Relaxed structures: Cmcm CaAg(010) on Fm-3m Au(111)

4 cells of CaAg(010) on 10 of Au(111), with [100] along [2-31]; the film is strained by +2.8% and −4.7% in the plane and +0.9% along its normal. The learned potential PET-MAD placed the film on the substrate, for up to three pairs of terminations. DFT then relaxed up to 6 Å on each side of the interface, with the rest of the substrate held and the rest of the film rigid, and the same atoms of each slab alone.

The interface (24 Ag, 50 Au and 24 Ca atoms), relaxed in r2SCAN+rVV10:
98
Lattice="-1.4537 7.5535 0 -8.722 -5.0357 0 0 0 40.32" pbc="T T F"
Au -8.721 -3.36 6.987
Au -7.267 -0.842 6.987
Au -4.36 -0.842 6.987
Au -8.721 1.676 6.987
Au -5.813 1.676 6.987
Au -2.906 1.676 6.987
Au -7.267 4.194 6.987
Au -4.36 4.194 6.987
Au -1.452 4.194 6.987
Au -2.906 6.711 6.987
Au -7.268 -2.522 9.415
Au -8.722 -0.004 9.415
Au -5.815 -0.004 9.415
Au -2.907 -0.004 9.415
Au -7.268 2.514 9.415
Au -4.361 2.514 9.415
Au -1.454 2.514 9.415
Au -5.814 5.032 9.415
Au -2.907 5.032 9.415
Au -1.454 7.549 9.415
Au -7.268 -4.196 11.786
Au -8.722 -1.679 11.786
Au -5.815 -1.679 11.786
Au -2.907 -1.679 11.786
Au -7.268 0.839 11.786
Au -4.361 0.839 11.786
Au -1.454 0.839 11.786
Au -5.815 3.357 11.786
Au -2.907 3.357 11.786
Au -1.454 5.875 11.786
Au -5.719 -3.292 14.019
Au -8.705 -3.42 14.096
Au -7.254 -0.721 14.116
Au -8.921 1.59 14.062
Au -5.706 1.697 14.142
Au -2.855 1.692 14.146
Au -1.435 4.114 14.198
Au -4.348 4.192 14.247
Au -4.332 -0.812 14.257
Au -1.532 -0.865 14.359
Au -7.511 2.528 16.119
Au -7.101 -2.474 16.251
Au -1.088 2.291 16.643
Au -2.843 4.722 16.604
Au -5.97 0.224 16.714
Au -3.222 0.592 16.69
Au -8.747 -0.117 16.815
Au -4.339 -2.057 16.914
Au -1.52 7.3 16.908
Au -4.929 2.898 16.999
Ca -2.193 -1.078 18.822
Ca -7.561 2.089 18.84
Ca -6.913 -1.647 18.925
Ca -2.758 2.753 18.931
Ag -4.836 0.579 19.392
Ag -8.841 -3.981 19.503
Ag -5.587 4.278 19.537
Ag -9.623 0.016 19.555
Ag -6.486 -3.603 21.263
Ag -7.229 0.277 21.284
Ag -2.495 0.801 21.271
Ag -3.239 4.679 21.298
Ca -9.216 -1.979 21.991
Ca -4.543 -1.342 21.974
Ca -9.954 1.81 22.038
Ca -5.191 2.415 21.996
Ca -6.5 -3.551 24.448
Ca -7.226 0.226 24.448
Ca -2.502 0.855 24.448
Ca -3.229 4.632 24.448
Ag -9.226 -1.977 25.238
Ag -4.501 -1.347 25.238
Ag -9.952 1.8 25.238
Ag -5.228 2.43 25.238
Ag -6.863 -1.663 26.896
Ag -2.139 -1.034 26.896
Ag -7.59 2.114 26.896
Ag -2.866 2.743 26.896
Ca -8.863 -3.867 27.686
Ca -9.589 -0.09 27.686
Ca -4.865 0.54 27.686
Ca -5.592 4.316 27.686
Ca -6.862 -1.661 30.094
Ca -2.138 -1.032 30.094
Ca -7.589 2.115 30.094
Ca -2.864 2.745 30.094
Ag -8.858 -3.864 30.882
Ag -9.585 -0.087 30.882
Ag -4.861 0.542 30.882
Ag -5.588 4.319 30.882
Ag -6.494 -3.55 32.503
Ag -7.221 0.227 32.503
Ag -2.496 0.856 32.503
Ag -3.223 4.633 32.503
Ca -9.22 -1.978 33.304
Ca -4.496 -1.348 33.304
Ca -9.947 1.799 33.304
Ca -5.223 2.429 33.304

The strained slab of Cmcm CaAg(010) alone (24 Ag and 24 Ca atoms), relaxed in r2SCAN+rVV10:
48
Lattice="-1.4537 7.5535 0 -8.722 -5.0357 0 0 0 28" pbc="T T F"
Ca -6.871 -1.662 6.763
Ca -2.147 -1.033 6.763
Ca -7.598 2.114 6.763
Ca -2.874 2.744 6.763
Ag -8.87 -3.864 7.564
Ag -9.597 -0.087 7.564
Ag -4.873 0.542 7.564
Ag -5.599 4.319 7.564
Ag -6.509 -3.548 9.185
Ag -7.236 0.229 9.185
Ag -2.512 0.858 9.185
Ag -3.239 4.635 9.185
Ca -9.236 -1.976 9.972
Ca -4.511 -1.347 9.972
Ca -9.963 1.8 9.972
Ca -5.238 2.43 9.972
Ca -6.51 -3.551 12.38
Ca -7.237 0.226 12.38
Ca -2.512 0.855 12.38
Ca -3.239 4.632 12.38
Ag -9.236 -1.977 13.171
Ag -4.511 -1.347 13.171
Ag -9.962 1.8 13.171
Ag -5.238 2.429 13.171
Ag -6.873 -1.663 14.829
Ag -2.149 -1.034 14.829
Ag -7.6 2.113 14.829
Ag -2.876 2.743 14.829
Ca -8.873 -3.867 15.619
Ca -9.599 -0.09 15.619
Ca -4.875 0.539 15.619
Ca -5.602 4.316 15.619
Ca -6.872 -1.662 18.027
Ca -2.147 -1.032 18.027
Ca -7.599 2.115 18.027
Ca -2.874 2.744 18.027
Ag -8.869 -3.864 18.815
Ag -9.595 -0.088 18.815
Ag -4.871 0.542 18.815
Ag -5.598 4.319 18.815
Ag -6.504 -3.55 20.435
Ag -7.231 0.227 20.435
Ag -2.506 0.856 20.435
Ag -3.233 4.633 20.435
Ca -9.23 -1.978 21.237
Ca -4.506 -1.348 21.237
Ca -9.957 1.799 21.237
Ca -5.233 2.428 21.237
